Relaxed structures from a DFT study of the Σ19 (532)[-111] symmetric tilt grain boundary in CsCl-type RhAl

They can include metastable forms and reference structures, such as a clean host or a free molecule. Learned potentials proposed many of the starting structures, and made any amorphous part.

One form of the boundary (50 Al and 50 Rh atoms), relaxed in r2SCAN:
100
Lattice="5.159 0 0 1.7197 10.6007 0 0 0 24.8172" pbc="T T T"
Rh 6 7.577 0.547
Al 3.44 7.578 0.556
Rh 0.838 3.379 0.902
Al 3.402 3.374 0.901
Rh 2.581 9.778 1.483
Al 5.163 9.769 1.53
Rh 2.539 5.65 1.943
Al 5.137 5.65 1.959
Rh 2.554 1.389 2.301
Al 5.103 1.395 2.306
Rh 4.274 7.844 3.006
Al 1.711 7.851 3.047
Rh 4.244 3.696 3.226
Al 1.666 3.674 3.28
Rh 5.988 10.031 3.944
Al 3.414 10.013 4.129
Rh 5.975 5.896 4.425
Al 3.406 5.904 4.457
Rh 0.82 1.695 4.551
Al 3.388 1.666 4.598
Rh 2.532 8.078 5.535
Rh 2.55 3.825 5.582
Al 5.122 3.836 5.594
Al 5.091 8.112 5.605
Al 1.709 1.648 6.812
Rh 4.267 1.791 6.842
Rh 4.258 5.83 6.965
Al 1.686 5.87 6.951
Al 1.662 9.951 7.207
Rh 4.246 9.891 7.496
Al 5.143 3.65 8.221
Rh 2.567 3.617 8.262
Al 5.156 7.757 8.447
Rh 2.566 7.774 8.482
Rh 0.827 1.341 9.112
Al 3.385 1.303 9.073
Al 3.44 5.598 9.472
Rh 6.009 5.582 9.51
Al 3.446 9.714 9.892
Rh 6.023 9.718 9.934
Al 1.697 3.306 10.544
Rh 4.293 3.316 10.582
Al 1.742 7.517 10.887
Rh 4.31 7.507 10.93
Rh 2.574 1.073 11.477
Al 5.144 1.077 11.482
Rh 2.588 5.27 11.938
Al 5.17 5.267 11.927
Al 5.188 9.465 12.341
Rh 2.593 9.466 12.351
Rh 0.879 3.024 12.955
Al 3.439 3.022 12.964
Al 3.477 7.227 13.309
Rh 6.04 7.222 13.31
Al 1.716 0.832 13.939
Rh 4.298 0.823 13.891
Al 1.742 4.951 14.368
Rh 4.339 4.951 14.352
Al 1.776 9.206 14.714
Rh 4.324 9.211 14.71
Rh 2.605 2.756 15.415
Al 5.168 2.749 15.455
Rh 2.635 6.905 15.634
Al 5.213 6.927 15.689
Rh 0.89 0.569 16.352
Al 3.464 0.588 16.537
Rh 0.904 4.705 16.833
Al 3.472 4.697 16.865
Al 3.49 8.934 17.007
Rh 6.059 8.906 16.96
Rh 4.346 2.523 17.943
Al 1.788 2.489 18.013
Al 1.756 6.764 18.003
Rh 4.329 6.776 17.991
Al 5.17 8.953 19.221
Rh 2.611 8.81 19.251
Al 5.192 4.731 19.359
Rh 2.621 4.771 19.374
Al 5.216 0.649 19.615
Rh 2.633 0.71 19.905
Al 1.736 6.951 20.629
Rh 4.312 6.984 20.671
Al 1.722 2.844 20.856
Rh 4.313 2.827 20.891
Al 3.493 9.298 21.481
Rh 6.052 9.26 21.52
Rh 0.87 5.019 21.919
Al 3.439 5.003 21.881
Rh 0.856 0.883 22.343
Al 3.433 0.887 22.3
Rh 2.586 7.284 22.99
Al 5.181 7.295 22.952
Rh 2.569 3.094 23.338
Al 5.137 3.084 23.296
Al 1.735 9.523 23.89
Rh 4.304 9.528 23.885
Al 1.708 5.333 24.335
Rh 4.29 5.33 24.346
Al 1.691 1.136 24.749
Rh 4.286 1.134 24.759

One form of the boundary (50 Al and 50 Rh atoms), relaxed in r2SCAN:
100
Lattice="5.159 0 0 1.7197 10.6007 0 0 0 24.885" pbc="T T T"
Rh 0.902 2.303 0.519
Al 3.488 2.308 0.513
Rh 2.604 8.709 0.907
Al 5.173 8.701 0.906
Rh 2.646 4.517 1.478
Al 5.227 4.509 1.537
Rh 2.599 0.369 1.914
Al 5.176 0.379 1.926
Rh 4.333 6.728 2.343
Al 1.734 6.715 2.373
Al 1.763 2.598 3.003
Rh 4.316 2.593 2.969
Al 3.442 9.007 3.27
Rh 6.011 9.01 3.258
Rh 0.878 4.762 3.941
Al 3.466 4.784 4.212
Rh 0.849 0.607 4.299
Al 3.432 0.63 4.387
Rh 2.59 7.109 4.639
Al 5.186 7.041 4.665
Al 5.186 2.733 5.501
Rh 2.59 2.762 5.47
Rh 4.253 9.232 5.624
Al 1.686 9.217 5.661
Al 1.693 0.673 6.799
Rh 4.3 0.661 6.779
Al 1.593 6.735 6.833
Rh 4.182 6.775 6.888
Rh 2.473 4.622 7.707
Al 5.069 4.64 7.657
Al 5.094 8.922 8.02
Rh 2.5 8.958 8.063
Al 3.352 2.393 8.376
Rh 0.756 2.377 8.49
Al 3.31 6.64 9.145
Rh 5.921 6.647 9.165
Al 1.668 0.216 9.548
Rh 4.253 0.216 9.569
Al 1.637 4.362 9.99
Rh 4.226 4.393 10.06
Al 1.665 8.604 10.497
Rh 4.24 8.595 10.533
Rh 2.533 2.168 10.948
Al 5.12 2.173 10.917
Rh 2.498 6.357 11.519
Al 5.075 6.355 11.526
Al 5.122 10.534 11.937
Rh 2.541 10.532 11.977
Rh 0.811 4.13 12.423
Al 3.39 4.128 12.421
Al 3.39 8.292 12.955
Rh 5.977 8.298 12.962
Al 1.706 1.9 13.349
Rh 4.275 1.892 13.349
Rh 4.233 6.084 13.92
Al 1.652 6.091 13.98
Al 1.703 10.222 14.368
Rh 4.28 10.232 14.356
Rh 2.546 3.873 14.786
Al 5.144 3.886 14.815
Rh 2.563 8.008 15.411
Al 5.116 8.002 15.446
Rh 0.867 1.591 15.701
Al 3.437 1.593 15.712
Rh 6.001 5.838 16.383
Al 3.412 5.817 16.654
Rh 6.029 9.994 16.741
Al 3.446 9.97 16.829
Rh 4.289 3.492 17.082
Al 1.693 3.559 17.108
Rh 4.288 7.839 17.913
Al 1.692 7.868 17.944
Rh 2.626 1.368 18.067
Al 5.193 1.384 18.104
Rh 2.579 9.94 19.221
Al 5.186 9.928 19.242
Rh 2.696 3.826 19.331
Al 5.285 3.866 19.275
Al 1.81 5.961 20.099
Rh 4.406 5.979 20.149
Rh 4.379 1.642 20.506
Al 1.784 1.679 20.462
Al 3.526 8.207 20.818
Rh 6.122 8.223 20.932
Rh 0.958 3.954 21.608
Al 3.568 3.961 21.587
Rh 2.626 10.384 22.012
Al 5.211 10.385 21.991
Al 5.241 6.238 22.432
Rh 2.652 6.208 22.502
Al 5.214 1.996 22.94
Rh 2.639 2.005 22.975
Al 1.758 8.427 23.359
Rh 4.346 8.433 23.391
Al 1.804 4.246 23.968
Rh 4.381 4.244 23.961
Al 1.756 0.067 24.38
Rh 4.337 0.068 24.42
Al 3.489 6.473 24.864
Rh 6.068 6.471 24.866

One form of the boundary (52 Al and 52 Rh atoms), relaxed in r2SCAN:
104
Lattice="5.159 0 0 1.7197 10.6007 0 0 0 25.7728" pbc="T T T"
Al 3.444 6.284 0.032
Rh 6.009 6.279 0.038
Rh 0.865 2.057 0.453
Al 3.431 2.053 0.458
Rh 2.55 8.499 0.975
Al 5.13 8.501 0.957
Rh 2.563 4.308 1.425
Al 5.144 4.303 1.434
Rh 2.554 0.115 1.923
Al 5.134 0.121 1.937
Rh 4.283 6.553 2.432
Al 1.708 6.563 2.472
Rh 4.288 2.346 2.844
Al 1.705 2.337 2.892
Al 3.396 8.786 3.419
Rh 5.968 8.782 3.4
Rh 0.83 4.567 3.785
Al 3.376 4.567 3.778
Rh 0.803 0.43 4.331
Al 3.42 0.413 4.391
Al 5.123 6.833 4.932
Rh 2.532 6.882 4.904
Rh 2.527 2.541 5.261
Al 5.113 2.547 5.4
Al 1.653 9.205 5.836
Rh 4.21 9.208 5.799
Rh 4.198 4.709 6.025
Al 1.613 4.656 6.099
Rh 4.241 0.729 6.939
Al 1.639 0.788 7.015
Al 1.666 7.029 7.302
Rh 4.237 7.044 7.342
Rh 2.58 4.913 8.297
Al 5.169 4.859 8.271
Al 5.131 9.206 8.339
Rh 2.542 9.185 8.375
Al 3.409 2.543 8.642
Rh 0.828 2.558 8.99
Al 3.385 6.908 9.603
Rh 5.982 6.885 9.624
Al 1.73 0.439 9.927
Rh 4.297 0.442 9.935
Al 1.673 4.553 10.526
Rh 4.28 4.601 10.581
Rh 4.285 8.844 10.923
Al 1.721 8.866 10.882
Rh 2.599 2.37 11.421
Al 5.17 2.369 11.378
Al 5.141 6.574 11.94
Rh 2.564 6.587 11.957
Rh 0.872 0.164 12.401
Al 3.46 0.169 12.356
Rh 0.869 4.322 12.924
Al 3.434 4.316 12.919
Al 3.448 8.548 13.345
Rh 6.014 8.544 13.339
Al 1.749 2.1 13.843
Rh 4.328 2.102 13.862
Al 1.734 6.298 14.321
Rh 4.316 6.292 14.312
Al 1.744 10.48 14.824
Rh 4.325 10.486 14.81
Rh 2.596 4.047 15.319
Al 5.171 4.038 15.359
Rh 2.591 8.255 15.731
Al 5.174 8.264 15.778
Rh 0.911 1.819 16.286
Al 3.482 1.814 16.305
Al 3.503 6.034 16.664
Rh 6.049 6.034 16.671
Rh 6.076 10.171 17.218
Al 3.459 10.187 17.277
Rh 4.347 3.719 17.791
Al 1.755 3.767 17.818
Rh 4.351 8.06 18.147
Al 1.766 8.053 18.286
Rh 2.668 1.392 18.686
Al 5.226 1.395 18.723
Rh 2.681 5.892 18.911
Al 5.266 5.945 18.986
Rh 2.638 9.871 19.826
Al 5.24 9.813 19.901
Rh 2.642 3.557 20.229
Al 5.212 3.572 20.189
Al 1.748 1.395 21.226
Al 1.71 5.741 21.157
Rh 4.298 5.688 21.183
Rh 4.337 1.415 21.262
Al 3.47 8.057 21.528
Rh 6.051 8.043 21.877
Rh 0.897 3.716 22.511
Al 3.494 3.693 22.49
Rh 2.581 10.159 22.821
Al 5.148 10.162 22.813
Al 5.206 6.048 23.412
Rh 2.598 5.999 23.468
Al 5.157 1.735 23.768
Rh 2.593 1.757 23.809
Al 1.709 8.232 24.264
Rh 4.28 8.231 24.308
Al 1.737 4.027 24.827
Rh 4.315 4.014 24.843
Al 3.418 10.432 25.242
Rh 6.007 10.437 25.288

One form of the boundary (98 Al and 98 Rh atoms), relaxed in r2SCAN:
196
Lattice="10.318 0 0 -3.4393 10.6007 0 0 0 24.4568" pbc="T T T"
Al -1.688 7.342 0.177
Rh 0.868 7.342 0.166
Rh 6.03 7.343 0.202
Al 3.462 7.354 0.19
Rh 0.876 3.119 0.53
Al 3.445 3.121 0.542
Al 8.594 3.121 0.539
Rh 6.039 3.125 0.557
Rh -2.574 9.569 1.135
Al 0.016 9.564 1.103
Rh 2.578 9.576 1.127
Al 5.175 9.578 1.176
Al -0.004 5.374 1.56
Rh 2.58 5.392 1.554
Al 5.163 5.386 1.572
Rh 7.735 5.38 1.567
Al -0.024 1.169 2.001
Rh 2.578 1.161 1.984
Al 5.176 1.171 2.069
Rh 7.756 1.169 2.053
Rh -0.863 7.62 2.549
Al 1.731 7.643 2.596
Rh 4.292 7.644 2.579
Al 6.885 7.644 2.62
Rh -0.874 3.403 2.884
Al 1.681 3.402 2.901
Rh 4.287 3.425 2.892
Al 6.855 3.388 2.958
Al -1.72 9.809 3.622
Rh 0.855 9.818 3.568
Rh 5.993 9.845 3.635
Al 3.447 9.852 3.678
Rh 0.843 5.701 3.949
Al -1.738 5.677 3.999
Al 3.427 5.723 4.002
Rh 5.982 5.703 3.971
Al 3.377 1.397 4.329
Rh 0.773 1.444 4.353
Rh 6.03 1.435 4.434
Al 8.554 1.373 4.746
Al -0.022 7.855 5.014
Rh 2.56 7.916 5.025
Rh 7.71 7.858 5.005
Rh 2.543 3.713 5.146
Al 5.124 7.914 5.078
Al -0.037 3.713 5.183
Al 5.168 3.732 5.212
Rh 7.747 3.694 5.204
Rh -0.927 9.956 6.064
Rh 4.311 10.039 6.422
Al 6.853 10.045 6.428
Al 1.706 10.097 6.405
Al 1.733 1.748 6.53
Rh 4.231 1.878 6.512
Rh -0.887 5.845 6.463
Al 1.68 5.891 6.472
Rh 4.238 5.896 6.475
Al 6.842 5.893 6.472
Al -0.078 3.801 7.793
Rh 2.518 3.795 7.814
Al 5.137 3.813 7.768
Rh 7.704 3.796 7.785
Al -0.059 8.037 7.807
Rh 2.526 8.007 7.897
Al 5.098 7.995 7.856
Rh 7.717 7.992 7.876
Al 8.539 1.451 8.121
Rh 6.03 1.543 8.561
Rh 0.734 1.6 8.686
Al 3.37 1.564 8.71
Al -1.756 5.808 8.935
Al 3.4 5.829 8.945
Rh 0.812 5.829 8.974
Rh 5.963 5.826 8.973
Al -1.745 9.946 9.248
Al 3.425 9.946 9.248
Rh 5.977 9.958 9.285
Rh 0.817 9.936 9.367
Al 6.825 3.509 10.019
Al 1.646 3.549 10.068
Rh -0.916 3.562 10.096
Rh 4.259 3.562 10.086
Al 1.702 7.768 10.336
Al 6.866 7.778 10.305
Rh -0.891 7.762 10.361
Rh 4.27 7.764 10.366
Al 5.161 1.283 10.899
Rh 7.744 1.285 10.904
Al -0.057 1.301 10.978
Rh 2.557 1.281 10.997
Al -0.033 5.524 11.381
Rh 2.548 5.529 11.396
Al 5.139 5.529 11.382
Rh 7.701 5.533 11.382
Rh -2.599 9.693 11.819
Al 0 9.682 11.831
Rh 2.569 9.689 11.834
Al 5.154 9.697 11.77
Al 3.417 3.246 12.419
Rh 0.848 3.257 12.431
Rh 6.01 3.259 12.395
Al 8.567 3.259 12.406
Al -1.716 7.479 12.767
Rh 0.839 7.475 12.785
Al 3.434 7.48 12.77
Rh 6.003 7.482 12.758
Al 6.863 1.037 13.332
Al 1.704 1.022 13.405
Rh 4.301 1.025 13.356
Rh 9.453 1.032 13.363
Rh -0.856 5.22 13.795
Al 1.716 5.215 13.8
Rh 4.299 5.209 13.783
Al 6.882 5.227 13.788
Rh 4.3 9.44 14.213
Al 6.902 9.432 14.23
Rh -0.877 9.432 14.281
Al 1.702 9.43 14.297
Al -0.007 2.957 14.849
Rh 2.587 2.956 14.807
Al 5.147 2.957 14.824
Rh 7.742 2.981 14.778
Rh 2.592 7.176 15.12
Al 5.197 7.199 15.129
Rh 7.752 7.198 15.112
Al 0.024 7.213 15.186
Rh 6.023 0.783 15.796
Al 3.431 0.749 15.906
Rh 0.886 0.756 15.863
Al 8.599 0.792 15.851
Rh 0.897 4.898 16.199
Al 3.451 4.877 16.231
Rh 6.036 4.899 16.177
Al 8.616 4.924 16.228
Al 3.502 9.204 16.558
Rh 6.106 9.157 16.582
Rh 0.849 9.166 16.663
Al -1.675 9.228 16.974
Rh -0.832 2.742 17.233
Al 6.901 2.745 17.243
Al 1.754 2.686 17.307
Rh 4.318 2.685 17.253
Rh -0.869 6.907 17.432
Al 1.711 6.869 17.44
Rh 4.336 6.888 17.374
Al 6.916 6.887 17.411
Rh 7.805 0.645 18.292
Al 5.173 0.504 18.633
Al 0.026 0.556 18.657
Rh 2.568 0.561 18.65
Al 0.036 4.708 18.7
Rh 2.641 4.704 18.703
Al 5.199 4.71 18.7
Rh 7.766 4.756 18.692
Rh 2.648 8.723 18.741
Al 5.146 8.853 18.758
Al 6.937 2.563 20.036
Rh -0.826 6.805 20.013
Al 1.742 6.788 19.996
Rh 4.361 6.806 20.043
Al 6.957 6.8 20.021
Rh -0.838 2.609 20.105
Al 1.781 2.606 20.084
Rh 4.353 2.594 20.125
Al -1.66 9.15 20.35
Rh 0.849 9.058 20.79
Al 3.508 9.037 20.939
Rh 6.145 9 20.914
Rh 0.916 4.775 21.201
Al 3.478 4.771 21.174
Rh 6.066 4.772 21.203
Al 8.634 4.792 21.163
Rh 0.902 0.642 21.513
Al 3.454 0.655 21.476
Al 8.624 0.655 21.476
Rh 6.062 0.665 21.595
Al 0.053 7.092 22.247
Rh 2.619 7.039 22.315
Rh 7.795 7.039 22.325
Al 5.233 7.052 22.297
Al 0.013 2.823 22.533
Rh 2.609 2.836 22.595
Al 5.177 2.833 22.564
Rh 7.769 2.839 22.589
Rh -0.865 9.316 23.132
Al 1.718 9.317 23.127
Rh 4.322 9.32 23.226
Al 6.936 9.3 23.206
Rh -0.823 5.068 23.61
Al 1.739 5.072 23.61
Rh 4.331 5.071 23.624
Al 6.911 5.077 23.609
Al 1.724 0.904 23.998
Rh 9.478 0.908 24.047
Rh 4.31 0.912 24.062
Al 6.879 0.919 24.06

The cleaved cell (50 Al and 50 Rh atoms), relaxed in r2SCAN:
100
Lattice="5.159 0 0 1.7197 10.6007 0 0 0 37.8172" pbc="T T F"
Al 1.73 1.601 6.572
Rh 4.34 1.601 6.642
Al 1.677 9.959 7.367
Rh 4.256 10.003 7.501
Al 5.13 3.622 7.851
Rh 2.526 3.535 7.97
Al 5.149 7.733 8.26
Rh 2.548 7.819 8.424
Al 3.4 1.357 8.882
Rh 0.818 1.344 8.957
Al 3.43 5.564 9.134
Rh 6.003 5.537 9.3
Al 3.418 9.713 9.794
Rh 5.984 9.745 9.847
Al 1.715 3.324 10.298
Rh 4.296 3.32 10.33
Al 1.731 7.483 10.714
Rh 4.316 7.474 10.754
Rh 2.562 1.091 11.302
Al 5.132 1.093 11.303
Al 5.189 5.255 11.69
Rh 2.614 5.253 11.752
Rh 2.583 9.459 12.192
Al 5.164 9.455 12.184
Rh 0.875 3.028 12.75
Al 3.445 3.028 12.745
Al 3.48 7.212 13.116
Rh 6.042 7.206 13.13
Al 1.709 0.833 13.747
Rh 4.293 0.825 13.715
Al 1.752 4.943 14.161
Rh 4.352 4.942 14.165
Al 1.77 9.199 14.534
Rh 4.321 9.207 14.535
Rh 2.603 2.752 15.222
Al 5.168 2.746 15.256
Rh 2.638 6.896 15.447
Al 5.214 6.916 15.499
Rh 0.888 0.568 16.173
Al 3.462 0.581 16.344
Rh 0.907 4.696 16.646
Al 3.476 4.686 16.666
Al 3.486 8.925 16.82
Rh 6.056 8.896 16.775
Al 1.785 2.48 17.823
Rh 4.343 2.513 17.757
Al 1.755 6.755 17.809
Rh 4.327 6.765 17.802
Al 5.165 8.956 19.029
Rh 2.608 8.804 19.061
Al 5.188 4.714 19.167
Rh 2.616 4.761 19.185
Al 5.217 0.645 19.44
Rh 2.631 0.704 19.731
Al 1.73 6.944 20.431
Rh 4.312 6.975 20.473
Al 1.725 2.835 20.678
Rh 4.314 2.817 20.711
Al 3.494 9.299 21.29
Rh 6.053 9.262 21.325
Rh 0.872 5.008 21.723
Al 3.437 4.992 21.685
Al 3.439 0.888 22.138
Rh 0.859 0.883 22.171
Al 5.181 7.292 22.746
Rh 2.587 7.282 22.78
Al 5.141 3.076 23.127
Rh 2.571 3.087 23.169
Al 1.738 9.535 23.695
Rh 4.311 9.535 23.686
Al 1.706 5.317 24.133
Rh 4.293 5.314 24.13
Al 1.708 1.145 24.608
Rh 4.295 1.146 24.61
Al 3.435 7.575 25.142
Rh 6.005 7.572 25.129
Rh 0.838 3.363 25.566
Al 3.413 3.362 25.58
Rh 2.587 9.806 26.079
Al 5.167 9.805 26.137
Rh 2.548 5.611 26.522
Al 5.119 5.607 26.531
Rh 2.572 1.408 27.013
Al 5.14 1.417 27.064
Al 1.697 7.861 27.547
Rh 4.276 7.855 27.514
Rh 4.243 3.666 27.939
Al 1.673 3.635 27.989
Rh 5.981 10.078 28.517
Al 3.411 10.099 28.693
Al 3.384 5.88 28.94
Rh 5.961 5.867 28.861
Rh 0.805 1.751 29.361
Al 3.401 1.668 29.526
Rh 2.509 8.063 29.861
Al 5.116 8.156 29.982
Rh 2.518 3.924 30.293
Al 5.096 3.879 30.435
Al 1.714 6.112 31.245
Rh 4.327 6.122 31.176

The cleaved cell (50 Al and 50 Rh atoms), relaxed in r2SCAN:
100
Lattice="5.159 0 0 1.7197 10.6007 0 0 0 37.8172" pbc="T T F"
Al 3.44 8.34 6.802
Rh 6.034 8.342 6.871
Al 1.735 1.978 7.273
Rh 4.295 1.951 7.338
Al 1.682 6.126 7.608
Rh 4.236 6.157 7.766
Al 1.685 10.354 8.04
Rh 4.243 10.329 8.142
Al 5.141 3.936 8.493
Rh 2.541 3.956 8.641
Al 5.148 8.094 9.115
Rh 2.562 8.127 9.196
Rh 0.871 1.695 9.65
Al 3.449 1.701 9.591
Al 3.441 5.873 10.069
Rh 6.024 5.872 10.113
Al 3.451 10.077 10.523
Rh 6.024 10.073 10.587
Al 1.739 3.65 11.01
Rh 4.323 3.643 11.073
Al 1.722 7.827 11.53
Rh 4.307 7.834 11.542
Rh 2.592 1.419 12.033
Al 5.171 1.418 12.021
Rh 2.6 5.59 12.51
Al 5.178 5.59 12.49
Rh 2.605 9.791 12.982
Al 5.181 9.794 12.966
Rh 0.89 3.361 13.478
Al 3.466 3.363 13.463
Al 3.47 7.55 13.922
Rh 6.04 7.554 13.926
Rh 4.323 1.14 14.443
Al 1.738 1.139 14.46
Al 1.751 5.304 14.92
Rh 4.337 5.303 14.91
Al 1.764 9.522 15.379
Rh 4.336 9.518 15.376
Rh 2.613 3.075 15.88
Al 5.183 3.069 15.926
Rh 2.622 7.266 16.278
Al 5.215 7.272 16.318
Rh 0.891 0.87 16.883
Al 3.472 0.873 16.926
Rh 0.91 4.995 17.329
Al 3.477 4.977 17.369
Rh 6.085 9.244 17.736
Al 3.525 9.287 17.781
Rh 4.354 2.8 18.34
Al 1.765 2.82 18.375
Al 1.765 6.926 18.636
Rh 4.345 6.96 18.587
Rh 2.668 0.689 19.327
Al 5.252 0.623 19.625
Rh 2.658 4.735 19.87
Al 5.229 4.689 19.889
Rh 2.646 8.788 20.007
Al 5.201 8.935 20.04
Al 1.821 2.448 21.227
Rh 4.376 2.483 21.291
Al 1.805 6.724 21.257
Rh 4.376 6.733 21.254
Al 3.53 8.876 22.252
Rh 6.099 8.853 22.291
Rh 0.941 4.659 22.405
Al 3.51 4.655 22.385
Al 3.5 0.536 22.715
Rh 0.924 0.522 22.857
Rh 2.687 6.854 23.614
Al 5.26 6.878 23.572
Rh 2.636 2.704 23.809
Al 5.201 2.698 23.787
Al 1.817 9.146 24.538
Rh 4.366 9.156 24.528
Al 1.776 4.901 24.881
Rh 4.374 4.9 24.877
Al 1.744 0.775 25.298
Rh 4.335 0.766 25.327
Rh 6.095 7.165 25.929
Al 3.53 7.177 25.981
Rh 0.896 2.974 26.267
Al 3.461 2.971 26.266
Rh 2.639 9.401 26.869
Al 5.215 9.404 26.898
Rh 2.627 5.21 27.283
Al 5.202 5.213 27.312
Rh 2.582 1.047 27.71
Al 5.169 1.018 27.755
Rh 4.331 7.443 28.345
Al 1.762 7.472 28.5
Rh 4.303 3.236 28.625
Al 1.727 3.247 28.697
Rh 6.025 9.731 29.178
Al 3.472 9.649 29.343
Rh 6.012 5.425 29.634
Al 3.458 5.511 29.753
Rh 0.854 1.305 30.07
Al 3.432 1.266 30.197
Rh 2.66 3.493 30.948
Al 5.206 3.484 31.016
